Relaxed surfaces of CaNd3Te4 (R-3m)

Miller indices refer to the conventional cell with roughly a = 4.5 Å, c = 44.1 Å. A slab's termination, or an adsorbate's site, needn't be the most stable one. Unless it was free, the lattice is the bulk crystal's, which may come from another functional.

A (01-18) slab (4 Ca, 12 Nd and 16 Te atoms), relaxed in r2SCAN with the first 16 atoms held:
32
Lattice="4.4964 0 0 0 17.9986 0 0 0 25.1506" pbc="T T F"
Nd 2.248 6.696 10.941
Te 0 0.023 10.994
Nd 2.248 2.259 10.985
Te 0 4.496 10.976
Te 0 9.025 10.997
Ca 2.248 11.259 10.985
Te 0 13.492 10.973
Nd 2.248 15.821 11.029
Nd 0 4.45 14.121
Nd 0 0.013 14.166
Te 2.248 2.249 14.156
Te 2.248 6.779 14.177
Ca 0 9.012 14.166
Te 2.248 11.245 14.154
Nd 0 13.575 14.21
Te 2.248 15.775 14.175
Te 2.248 2.282 7.594
Te 2.248 6.743 7.558
Te 2.248 11.225 7.704
Te 2.248 15.756 7.697
Ca 0 13.482 7.928
Nd 0 0.072 8.02
Nd 0 4.574 7.999
Nd 0 8.882 7.984
Nd 2.248 2.2 17.131
Ca 2.248 6.789 17.223
Nd 2.248 11.389 17.167
Nd 2.248 15.697 17.152
Te 0 9.045 17.446
Te 0 4.515 17.454
Te 0 13.528 17.593
Te 0 17.988 17.556

A (0 1 -1 11) slab (8 Ca, 24 Nd and 32 Te atoms), relaxed in r2SCAN:
64
Lattice="8.9929 0 0 2.2482 20.4935 0 0 0 26.6935" pbc="T T F"
Te 2.289 2.607 7.815
Te 6.703 2.599 7.808
Ca 8.995 0.784 7.894
Te 6.74 6.927 8.434
Te 2.252 6.926 8.454
Nd 4.5 4.69 8.746
Nd 8.988 4.69 8.766
Te 2.245 11.156 9.225
Te 6.747 11.166 9.195
Nd 4.503 8.937 9.555
Nd 8.985 8.925 9.554
Nd 4.494 13.152 10.104
Nd 8.995 13.155 10.105
Te 2.249 15.526 10.088
Te 6.743 15.501 10.1
Ca 4.546 17.728 10.576
Ca 8.943 17.727 10.577
Te 2.247 19.967 10.651
Te 6.745 19.997 10.805
Nd 2.277 1.919 10.923
Nd 6.715 1.929 10.922
Nd 6.756 6.242 11.613
Nd 2.233 6.255 11.636
Te 4.493 3.995 11.779
Te 8.994 3.972 11.79
Nd 6.745 10.636 12.403
Nd 2.247 10.616 12.462
Te 4.51 8.361 12.603
Te 8.978 8.372 12.61
Te 4.502 12.842 13.137
Te 8.987 12.842 13.137
Ca 2.247 15.069 13.331
Ca 6.746 15.066 13.363
Te 4.491 17.293 13.557
Te 8.999 17.293 13.557
Te 2.235 1.28 14.091
Te 6.76 1.27 14.084
Nd 6.746 19.519 14.231
Nd 2.248 19.499 14.29
Te 2.251 5.646 14.914
Te 6.743 5.669 14.903
Nd 4.511 3.386 15.058
Nd 8.981 3.399 15.081
Nd 4.468 7.722 15.77
Nd 9.023 7.712 15.771
Te 2.248 10.138 15.889
Te 6.746 10.168 16.043
Ca 4.447 12.407 16.117
Ca 9.043 12.408 16.116
Te 2.25 14.634 16.594
Te 6.744 14.609 16.605
Nd 4.498 16.983 16.589
Nd 8.991 16.98 16.589
Nd 2.242 0.705 17.139
Nd 6.752 0.716 17.139
Te 2.246 18.969 17.498
Te 6.747 18.979 17.468
Nd 2.245 4.951 17.947
Nd 6.749 4.951 17.928
Te 4.493 2.716 18.239
Te 8.998 2.715 18.26
Ca 6.743 8.857 18.8
Te 4.456 7.034 18.878
Te 9.035 7.042 18.885

A (01-15) slab (6 Ca, 18 Nd and 24 Te atoms), relaxed in r2SCAN:
48
Lattice="8.9929 0 0 2.2482 16.0698 0 0 0 26.207" pbc="T T F"
Ca 2.246 15.358 8.034
Te 4.523 13.534 8.138
Te 8.967 13.528 8.138
Te 4.501 9.248 8.833
Te 8.987 9.257 8.827
Nd 2.252 11.424 9.021
Nd 6.74 11.427 9
Te 8.994 4.937 9.74
Te 4.494 4.982 9.743
Nd 2.235 7.247 9.74
Nd 6.757 7.236 9.739
Nd 2.298 2.94 10.687
Nd 6.692 2.94 10.684
Te 4.496 0.65 10.809
Te 8.991 0.641 10.752
Ca 4.556 14.474 11.192
Ca 8.932 14.478 11.191
Te 2.245 12.312 11.941
Te 6.747 12.277 11.942
Nd 4.487 9.954 12.111
Nd 9.001 9.96 12.086
Te 2.243 7.831 12.647
Te 6.749 7.839 12.642
Nd 4.496 5.676 13.103
Nd 8.993 5.676 13.103
Te 2.244 3.513 13.564
Te 6.749 3.52 13.56
Nd 4.506 1.398 14.096
Nd 8.984 1.392 14.121
Te 4.494 15.144 14.265
Te 8.996 15.11 14.266
Ca 2.309 12.943 15.016
Ca 6.685 12.948 15.015
Te 4.497 10.702 15.398
Nd 2.301 8.412 15.523
Nd 6.695 8.412 15.52
Te 8.994 10.711 15.455
Nd 2.236 4.116 16.468
Nd 6.758 4.105 16.467
Te 4.499 6.37 16.464
Te 8.992 6.414 16.467
Nd 4.501 15.994 17.207
Nd 8.989 15.997 17.186
Te 4.492 2.104 17.374
Te 8.998 2.094 17.38
Te 2.275 13.894 18.069
Te 6.718 13.888 18.069
Ca 8.995 12.064 18.173
